Relaxed structures from a DFT study of randomly placed Al vacancies in Al3Sc (Pm-3m); 2.9 per 100 lattice sites, or 4% of the Al sites

They can include metastable forms, forms that only their symmetry keeps from distorting, and reference structures, such as a clean host or a free molecule. Many lattices were held, and may come from another functional. Learned potentials proposed many of the starting structures, and made any amorphous part.

A periodic cell (150 Al and 52 Sc atoms), relaxed in PBEsol with the lattice free:
202
Lattice="-0.0037 8.1149 -12.2262 0.0005 12.1767 8.1537 16.2961 -0.0017 0.0037" pbc="T T T"
Sc 8.143 8.115 -12.216
Sc 12.223 8.113 -12.21
Al 2.033 8.104 -10.182
Al 6.106 8.114 -10.186
Al 10.185 8.111 -10.184
Al 14.257 8.106 -10.178
Al 8.146 10.15 -10.189
Al 16.29 10.146 -10.188
Al 4.066 10.15 -10.191
Al 12.226 10.15 -10.188
Sc -0.003 8.102 -8.157
Sc 4.071 8.116 -8.152
Sc 8.145 8.113 -8.153
Sc 12.22 8.109 -8.151
Al 10.184 10.149 -8.155
Al 14.258 10.15 -8.159
Al 6.106 10.15 -8.157
Sc 4.066 12.18 -8.16
Sc 8.145 12.177 -8.155
Sc 12.222 12.189 -8.161
Sc 16.287 12.193 -8.162
Al 2.035 6.062 -8.15
Al 6.107 6.081 -8.15
Al 10.185 6.071 -8.148
Al 14.258 6.061 -8.144
Al 2.029 10.154 -8.149
Al 0 6.081 -6.112
Al 4.065 6.083 -6.111
Al 8.151 6.083 -6.111
Al 12.225 6.077 -6.11
Al 2.029 8.119 -6.122
Al 6.105 8.12 -6.114
Al 10.185 8.115 -6.118
Al 14.262 8.118 -6.117
Al 8.144 10.148 -6.119
Al 12.223 10.148 -6.125
Al -0.001 10.157 -6.13
Al 4.065 10.154 -6.122
Al 2.026 12.205 -6.108
Al 6.098 12.175 -6.116
Al 10.183 12.179 -6.121
Al 14.261 12.171 -6.116
Al 0.005 14.208 -6.092
Al 4.036 14.209 -6.104
Al 8.145 14.206 -6.115
Al 12.233 14.209 -6.107
Al 2.023 16.199 -6.083
Al 6.1 16.236 -6.109
Al 10.187 16.231 -6.099
Al 14.258 16.263 -6.112
Sc 12.227 4.044 -4.07
Sc 16.291 4.041 -4.078
Sc 4.073 4.057 -4.072
Sc 8.15 4.055 -4.072
Al 2.031 6.095 -4.067
Al 6.109 6.087 -4.075
Al 10.187 6.093 -4.063
Al 14.261 6.091 -4.068
Sc 0.006 8.143 -4.092
Sc 4.068 8.129 -4.084
Sc 8.145 8.122 -4.082
Sc 12.22 8.12 -4.092
Al 6.103 10.149 -4.053
Al 10.191 10.148 -4.088
Al 2.029 10.185 -4.095
Al 14.258 10.158 -4.08
Sc 0.018 12.196 -4.077
Sc 4.059 12.18 -4.08
Sc 8.134 12.176 -4.085
Sc 12.217 12.174 -4.088
Al 6.073 14.202 -4.071
Al 10.175 14.194 -4.058
Al 14.283 14.195 -4.059
Sc 4.067 16.226 -4.064
Sc 8.134 16.228 -4.066
Sc 12.222 16.224 -4.054
Al 2.024 18.219 -4.07
Al 6.105 18.259 -4.062
Al 10.19 18.256 -4.066
Sc 0.001 20.267 -4.052
Sc 4.068 20.283 -4.063
Sc 0.003 16.197 -4.047
Al 14.256 18.244 -4.03
Al 14.274 12.191 -2.056
Al 0 2.023 -2.031
Al 4.065 2.027 -2.032
Al 8.153 2.028 -2.032
Al 12.228 2.024 -2.028
Al 2.03 4.066 -2.041
Al 6.11 4.062 -2.036
Al 10.191 4.068 -2.037
Al 14.26 4.065 -2.035
Al 4.069 6.099 -2.042
Al 8.148 6.099 -2.04
Al 12.229 6.113 -2.04
Al 16.291 6.116 -2.04
Al 6.107 8.121 -2.04
Al 2.034 8.157 -2.036
Al 10.189 8.152 -2.028
Al 14.26 8.153 -2.041
Al 8.172 10.148 -2.024
Al 4.034 10.158 -2.021
Al 12.243 10.154 -2.025
Al 16.289 10.178 -2.024
Al 10.179 12.142 -2.026
Al 2.054 12.17 -2.024
Al 6.102 12.178 -2.036
Al 4.032 14.189 -2.046
Al 8.143 14.191 -2.031
Al 12.206 14.179 -2.033
Al 2.041 16.183 -2.022
Al 6.102 16.223 -2.027
Al 10.179 16.219 -2.029
Al 14.275 16.174 -2.022
Al -0.004 18.21 -2.022
Al 4.066 18.247 -2.024
Al 12.233 18.245 -2.022
Al 8.143 18.256 -2.029
Al 2.033 2.035 0.001
Al 6.109 2.032 0
Al 10.189 2.037 0.006
Al 14.262 2.029 -0.002
Sc 4.07 4.071 -0.003
Sc 8.152 4.071 0.001
Sc 12.225 4.087 0.001
Sc 16.292 4.084 0
Al 2.031 6.14 -0.009
Al 6.11 6.092 0.002
Al 10.187 6.139 0
Al 14.26 6.154 0.01
Sc 4.086 8.127 -0.003
Sc 8.134 8.126 0
Sc 12.225 8.183 -0.002
Sc 16.292 8.19 -0.005
Al 6.111 10.145 0.003
Sc 0.004 12.114 0.005
Sc 12.224 12.116 -0.003
Sc 4.094 12.168 0.013
Sc 8.135 12.164 0.007
Al 14.27 14.139 0.01
Al 2.022 14.155 -0.02
Al 6.108 14.199 -0.003
Al 10.183 14.151 0.004
Sc 0.001 16.196 0.007
Sc 4.078 16.215 0.018
Sc 8.152 16.22 0.009
Sc 12.219 16.2 0.01
Al 2.031 4.074 2.029
Al 6.109 4.07 2.033
Al 10.189 4.073 2.036
Al 14.26 4.079 2.033
Al 4.069 6.102 2.033
Al 8.151 6.104 2.037
Al 12.224 6.125 2.035
Al 16.291 6.125 2.031
Al 6.11 8.119 2.043
Al 2.026 8.155 2.021
Al 10.194 8.16 2.026
Al 4.044 10.145 2.029
Al 8.178 10.145 2.029
Al 12.241 10.148 2.037
Al 16.287 10.141 2.037
Al 2.033 12.141 2.034
Al 10.198 12.14 2.034
Al 0 14.169 2.017
Al 8.15 14.19 2.049
Al 12.235 14.165 2.044
Al 2.031 16.218 2.045
Al 6.111 16.223 2.045
Al 10.191 16.216 2.049
Al 14.261 16.215 2.046
Al 14.26 8.194 2.056
Al 14.258 12.09 2.06
Al 6.114 12.172 2.051
Al 4.065 14.19 2.051
Al 2.035 6.101 4.039
Al 6.103 6.095 4.084
Al 10.184 6.101 4.063
Al 14.262 6.136 4.076
Sc 0.002 8.123 4.09
Sc 4.058 8.126 4.082
Sc 8.159 8.127 4.088
Sc 12.221 8.125 4.092
Al 1.995 10.14 4.108
Al 6.11 10.145 4.065
Al 10.226 10.145 4.098
Sc 0.002 12.168 4.086
Sc 4.066 12.164 4.093
Sc 8.158 12.166 4.092
Sc 12.225 12.164 4.099
Al 2.037 14.192 4.071
Al 6.11 14.2 4.086
Al 10.188 14.193 4.071
Al 14.259 14.157 4.072
Al 4.068 10.141 6.128
Al 8.15 10.145 6.129
Al 12.251 10.142 6.122
Al 16.273 10.138 6.121
Al 14.265 12.142 6.118
Al 2.029 12.168 6.131
Al 6.109 12.172 6.124
Al 10.193 12.172 6.131

A periodic cell (150 Al and 52 Sc atoms), relaxed in PBEsol with the lattice free:
202
Lattice="-12.2048 -8.1362 -4.0786 -8.1358 4.0834 12.2027 -4.0814 12.2112 -8.1312" pbc="T T T"
Al -14.243 4.065 -10.174
Al -12.198 6.123 -10.167
Al -10.188 6.121 -8.167
Al -14.239 -2.011 -8.113
Al -14.254 2.019 -8.114
Sc -16.284 4.074 -8.135
Sc -12.226 4.06 -8.144
Al -14.25 6.106 -8.138
Sc -12.22 8.144 -8.135
Sc -8.152 8.144 -8.132
Al -6.128 10.177 -8.131
Sc -4.09 12.205 -8.121
Al -12.234 -2.016 -6.111
Al -10.212 0.003 -6.102
Al -16.272 2.039 -6.107
Al -12.243 2.017 -6.107
Al -8.151 2.039 -6.109
Al -14.281 4.099 -6.103
Al -10.192 4.068 -6.112
Al -20.336 6.102 -6.076
Al -16.319 6.096 -6.099
Al -12.22 6.107 -6.11
Al -8.141 6.113 -6.106
Al -14.26 8.112 -6.102
Al -10.189 8.157 -6.135
Al -6.114 8.159 -6.092
Al -8.154 10.177 -6.096
Al -4.07 10.175 -6.092
Al -6.12 12.212 -6.059
Sc -12.201 -4.072 -4.074
Al -14.239 -2.013 -4.105
Al -10.171 -2.034 -4.075
Sc -16.277 0.003 -4.083
Sc -12.202 0.003 -4.058
Sc -8.15 0.007 -4.078
Al -14.25 2.02 -4.102
Al -10.184 2.04 -4.069
Al -6.112 2.042 -4.068
Al -18.306 2.069 -4.11
Sc -16.27 4.082 -4.062
Sc -12.224 4.076 -4.067
Sc -8.146 4.074 -4.07
Sc -4.069 4.067 -4.07
Al -18.325 6.11 -4.076
Al -14.246 6.115 -4.069
Al -10.181 6.109 -4.071
Al -6.105 6.107 -4.065
Sc -16.279 8.148 -4.07
Sc -12.207 8.149 -4.078
Sc -8.139 8.139 -4.067
Sc -4.079 8.139 -4.062
Al -10.177 10.184 -4.068
Sc -8.161 12.224 -4.061
Al -6.109 10.197 -4.027
Al -14.244 0.017 -2.068
Al -18.33 4.097 -2.071
Al -12.199 -6.104 -2.035
Al -14.237 -4.067 -2.04
Al -10.136 -4.058 -2.035
Al -16.273 -2.024 -2.046
Al -12.206 -2.03 -2.041
Al -8.105 -2.048 -2.038
Al -18.31 0.029 -2.048
Al -10.165 -0.006 -2.003
Al -6.108 0.026 -2.043
Al -16.282 2.048 -2.046
Al -12.212 2.043 -2.032
Al -8.144 2.045 -2.032
Al -4.077 2.035 -2.032
Al -2.038 4.044 -2.032
Al -14.239 4.069 -2.009
Al -10.176 4.068 -2.031
Al -6.103 4.082 -2.031
Al -16.255 6.117 -2.039
Al -12.211 6.116 -2.032
Al -8.141 6.107 -2.031
Al -4.048 6.121 -2.031
Al -18.335 8.118 -2.042
Al -6.077 8.12 -2.029
Al -14.243 8.154 -2.038
Al -10.168 8.163 -2.034
Al -16.296 10.181 -2.038
Al -12.212 10.187 -2.039
Al -8.114 10.201 -2.032
Al -10.148 12.219 -2.024
Al -14.24 -6.111 0.031
Sc -16.275 -4.062 -0.001
Sc -12.193 -4.065 -0.013
Al -14.235 -2.031 -0.009
Al -10.167 -2.012 0.022
Al -6.108 -2.047 -0.033
Sc -16.258 0.008 -0.01
Sc -12.214 0.008 -0.014
Sc -8.135 0.01 -0.01
Sc -4.082 0.004 0.014
Al -18.304 2.049 -0.007
Al -10.182 2.024 0.026
Al -6.113 2.043 -0.001
Al -2.038 2.029 0.002
Al -14.237 2.064 0.025
Sc -20.341 4.074 0.001
Sc -16.28 4.084 -0.022
Sc -12.205 4.082 0.005
Sc -8.156 4.083 0.01
Sc -4.066 4.069 0.002
Al -22.369 6.122 -0.031
Al -18.332 6.112 -0.039
Al -14.242 6.1 0.03
Al -10.18 6.124 -0.001
Al -6.102 6.106 0.001
Sc -20.349 8.156 -0.005
Sc -16.279 8.15 -0.002
Sc -12.212 8.161 -0.001
Sc -8.129 8.157 -0.002
Al -18.319 10.204 0.028
Al -14.254 10.193 -0.006
Al -10.177 10.194 0.001
Sc -12.227 12.231 -0.007
Sc -8.155 12.216 0.006
Al -10.167 14.257 0.032
Al -14.228 -4.027 2.028
Al -16.265 -2.022 2.022
Al -12.181 -2.011 2.027
Al -8.164 -2.012 2.024
Al -18.297 0.028 2.023
Al -14.207 -0.013 2.029
Al -6.141 -0.003 2.024
Al -20.337 2.046 2.03
Al -12.212 2.045 2.032
Al -8.169 2.023 2.031
Al -4.074 2.041 2.044
Al -16.245 2.066 2.027
Al -18.276 4.077 2.017
Al -10.21 4.107 2.031
Al -6.114 4.068 2.033
Al -20.347 6.119 1.993
Al -16.269 6.099 2.026
Al -12.233 6.111 2.029
Al -8.142 6.126 2.032
Al -18.311 8.114 2.026
Al -14.253 8.192 2.029
Al -10.184 8.155 2.031
Al -16.312 10.213 2.028
Al -12.207 10.203 2.032
Al -8.142 10.22 2.033
Al -14.293 12.232 2.029
Al -10.167 12.258 2.041
Al -12.248 14.26 2.036
Al -22.381 4.087 2.055
Al -10.167 -2.01 4.03
Al -10.182 2.026 4.028
Al -14.24 2.067 4.031
Sc -20.329 4.085 4.04
Al -14.254 6.1 4.029
Sc -16.271 -4.055 4.052
Al -18.306 -2.026 4.055
Al -14.232 -2.03 4.058
Sc -20.35 0.006 4.058
Sc -16.258 0.001 4.068
Sc -12.214 0.012 4.071
Sc -8.122 0.007 4.071
Al -18.309 2.044 4.06
Al -6.108 2.042 4.069
Sc -16.295 4.081 4.072
Sc -12.21 4.086 4.058
Sc -8.153 4.087 4.057
Al -18.316 6.117 4.06
Al -10.183 6.125 4.061
Al -6.102 6.116 4.069
Sc -16.28 8.158 4.063
Sc -12.217 8.163 4.067
Sc -8.141 8.161 4.063
Al -14.252 10.2 4.064
Al -10.177 10.195 4.065
Sc -12.222 12.232 4.072
Al -18.292 -4.09 6.09
Al -16.264 -2.057 6.096
Al -20.336 -2.032 6.093
Al -18.317 0.022 6.09
Al -14.243 0.024 6.12
Al -10.169 0.012 6.059
Al -16.276 2.042 6.097
Al -12.214 2.048 6.09
Al -8.128 2.049 6.101
Al -14.25 4.073 6.067
Al -10.175 4.066 6.092
Al -6.1 4.066 6.105
Al -12.208 6.118 6.091
Al -8.146 6.115 6.1
Al -14.248 8.144 6.096
Al -10.173 8.169 6.104
Al -12.216 10.195 6.107
Al -18.303 -2.028 8.127
Sc -16.277 0.003 8.121
Sc -12.203 0.013 8.111
Al -10.186 2.051 8.13
Sc -12.221 4.087 8.123
Sc -8.144 4.078 8.136
Al -10.178 6.109 8.139
Al -14.247 2.031 8.156
Al -12.241 2.032 10.164
Al -10.186 4.066 10.172

A periodic cell (150 Al and 52 Sc atoms), relaxed in PBEsol with the lattice free:
202
Lattice="-4.0695 12.1941 0.0002 -0.0011 -0.0006 -16.2757 -16.2972 -4.0711 -0.0013" pbc="T T T"
Sc -4.065 0.001 -16.273
Al -10.159 2.024 -16.266
Sc -8.148 4.017 -16.273
Al -14.255 6.085 -16.269
Al -6.116 6.073 -16.274
Sc -8.149 8.105 -16.272
Al -16.276 -2.034 -14.25
Al -12.208 -2.024 -14.291
Al -8.168 -1.993 -14.256
Al -10.184 0.021 -14.26
Al -16.268 2.03 -14.271
Al -18.329 4.058 -14.25
Al -2.025 4.059 -14.25
Al -14.255 8.133 -14.255
Al -14.261 0.028 -14.24
Al -6.124 0.025 -14.245
Al -2.026 0.007 -14.243
Al -12.279 2.026 -14.249
Al -4.06 2.032 -14.249
Al -14.263 4.019 -14.232
Al -10.183 4.025 -14.247
Al -6.122 4.033 -14.241
Al -16.292 6.089 -14.239
Al -12.213 6.085 -14.247
Al -8.156 6.053 -14.24
Al -4.069 6.088 -14.246
Al -18.326 8.128 -14.25
Al -10.186 8.127 -14.242
Al -6.107 8.116 -14.241
Al -8.156 10.161 -14.239
Al -4.066 10.161 -14.242
Sc -16.289 -4.062 -12.209
Al -14.252 -2.003 -12.206
Al -10.185 -2.035 -12.243
Sc -16.296 -0.001 -12.219
Sc -12.221 -0.012 -12.221
Sc -8.165 -0.001 -12.21
Sc -4.07 0.003 -12.21
Al -18.3 2.027 -12.215
Al -10.214 2.02 -12.223
Al -6.134 2.03 -12.243
Al -2.03 2.031 -12.207
Sc -16.296 4.054 -12.218
Sc -12.226 4.061 -12.21
Sc -8.159 4.06 -12.206
Sc -4.06 4.064 -12.206
Al -18.328 6.099 -12.212
Al -14.263 6.066 -12.203
Al -10.188 6.088 -12.208
Al -6.106 6.086 -12.209
Sc -16.291 8.133 -12.221
Sc -12.227 8.126 -12.215
Sc -8.147 8.117 -12.213
Sc -4.062 8.125 -12.203
Al -10.19 10.163 -12.2
Al -6.108 10.16 -12.208
Al -16.288 -2.031 -10.173
Al -12.193 -2.034 -10.158
Al -8.187 -2.037 -10.156
Al -14.253 0.028 -10.194
Al -10.192 -0.034 -10.155
Al -6.118 0.002 -10.181
Al -2.034 0.002 -10.174
Al -16.261 2.027 -10.187
Al -12.239 2.023 -10.193
Al -8.157 2.024 -10.204
Al -4.082 2.032 -10.18
Al -14.257 4.027 -10.19
Al -18.322 4.06 -10.171
Al -10.197 4.056 -10.175
Al -6.112 4.058 -10.177
Al -2.026 4.064 -10.171
Al -16.289 6.093 -10.173
Al -12.228 6.093 -10.174
Al -8.151 6.095 -10.171
Al -4.068 6.093 -10.171
Al -18.319 8.127 -10.176
Al -10.193 8.123 -10.178
Al -6.114 8.124 -10.173
Al -14.256 8.159 -10.156
Al -8.151 10.16 -10.176
Al -4.062 10.163 -10.172
Sc -16.286 -4.069 -8.139
Al -14.226 -2.028 -8.144
Sc -16.282 -0.003 -8.126
Sc -12.228 -0.006 -8.125
Sc -8.144 0.011 -8.137
Sc -4.082 -0.003 -8.138
Al -18.323 2.027 -8.147
Al -14.257 2.032 -8.104
Al -10.202 1.99 -8.148
Al -6.108 2.032 -8.141
Al -2.028 2.034 -8.138
Sc -8.154 4.041 -8.137
Sc -16.286 4.061 -8.125
Sc -12.227 4.058 -8.134
Sc -4.072 4.063 -8.137
Al -18.327 6.09 -8.136
Al -14.259 6.119 -8.146
Al -10.184 6.084 -8.141
Al -6.114 6.093 -8.14
Sc -16.294 8.13 -8.127
Sc -12.218 8.121 -8.139
Sc -8.159 8.132 -8.139
Sc -4.073 8.127 -8.14
Al -10.22 10.158 -8.139
Al -6.112 10.16 -8.14
Al -16.274 -2.039 -6.097
Al -12.197 -2.038 -6.075
Al -8.202 -2.037 -6.118
Al -14.251 -0.001 -6.082
Al -10.186 -0.029 -6.11
Al -6.116 -0.005 -6.099
Al -2.032 0.004 -6.105
Al -16.291 2.029 -6.06
Al -12.226 2.022 -6.082
Al -8.15 2.024 -6.069
Al -4.086 2.032 -6.098
Al -18.331 4.06 -6.099
Al -14.255 4.056 -6.091
Al -10.191 4.051 -6.101
Al -6.112 4.062 -6.102
Al -2.033 4.063 -6.096
Al -16.29 6.098 -6.108
Al -12.223 6.099 -6.099
Al -8.153 6.095 -6.108
Al -4.061 6.096 -6.098
Al -18.322 8.127 -6.095
Al -10.192 8.13 -6.101
Al -6.113 8.124 -6.105
Al -14.251 8.16 -6.116
Al -8.147 10.159 -6.104
Al -4.068 10.162 -6.102
Sc -16.299 -4.06 -4.062
Sc -16.301 -0.011 -4.063
Sc -12.218 -0.004 -4.052
Sc -8.145 -0.007 -4.061
Sc -4.068 -0.001 -4.071
Al -2.038 2.038 -4.068
Sc -12.221 4.048 -4.058
Sc -16.3 4.076 -4.065
Sc -8.151 4.068 -4.076
Sc -4.075 4.064 -4.069
Al -18.333 6.093 -4.069
Al -14.252 6.1 -4.075
Al -10.189 6.087 -4.063
Al -6.115 6.088 -4.069
Sc -16.287 8.11 -4.065
Sc -12.218 8.14 -4.056
Sc -8.149 8.119 -4.066
Sc -4.076 8.126 -4.067
Al -10.182 10.163 -4.077
Al -6.106 10.159 -4.065
Al -14.235 -2.033 -4.041
Al -10.199 -2.029 -4.001
Al -18.32 2.029 -4.034
Al -14.28 2.023 -4.034
Al -10.16 2.016 -4.041
Al -6.127 2.031 -4.032
Al -16.313 -2.009 -2.038
Al -8.122 -1.996 -2.028
Al -14.267 0 -2.042
Al -10.177 0.005 -2.028
Al -6.113 0.024 -2.03
Al -2.035 0.005 -2.032
Al -12.209 2 -2.031
Al -4.049 2.038 -2.027
Al -18.318 4.025 -2.035
Al -14.282 4.025 -2.039
Al -10.164 4.02 -2.032
Al -6.128 4.031 -2.032
Al -2.025 4.091 -2.034
Al -16.291 6.093 -2.035
Al -12.234 6.088 -2.034
Al -8.151 6.056 -2.034
Al -4.112 6.089 -2.036
Al -10.18 8.129 -2.031
Al -6.116 8.117 -2.033
Al -18.306 8.16 -2.036
Al -14.271 8.163 -2.027
Al -8.156 10.163 -2.034
Al -4.047 10.162 -2.034
Al -14.288 2.025 -0.066
Sc -16.29 -4.062 -0.01
Al -14.241 -2.027 -0.024
Al -10.198 -2.018 -0.036
Sc -16.294 -0.009 -0.011
Sc -12.231 0.006 -0.021
Sc -8.139 0.045 -0.009
Al -18.315 2.029 -0.021
Al -6.134 2.03 -0.004
Al -2.031 2.037 -0.001
Sc -12.229 4.042 -0.013
Sc -16.3 4.075 -0.007
Sc -4.072 4.062 -0.001
Al -18.331 6.092 -0.002
Al -10.188 6.073 -0.005
Sc -16.291 8.11 -0.004
Sc -12.214 8.147 -0.004
Sc -4.078 8.124 -0.002
Al -10.173 10.176 0
Al -6.104 10.159 -0.002
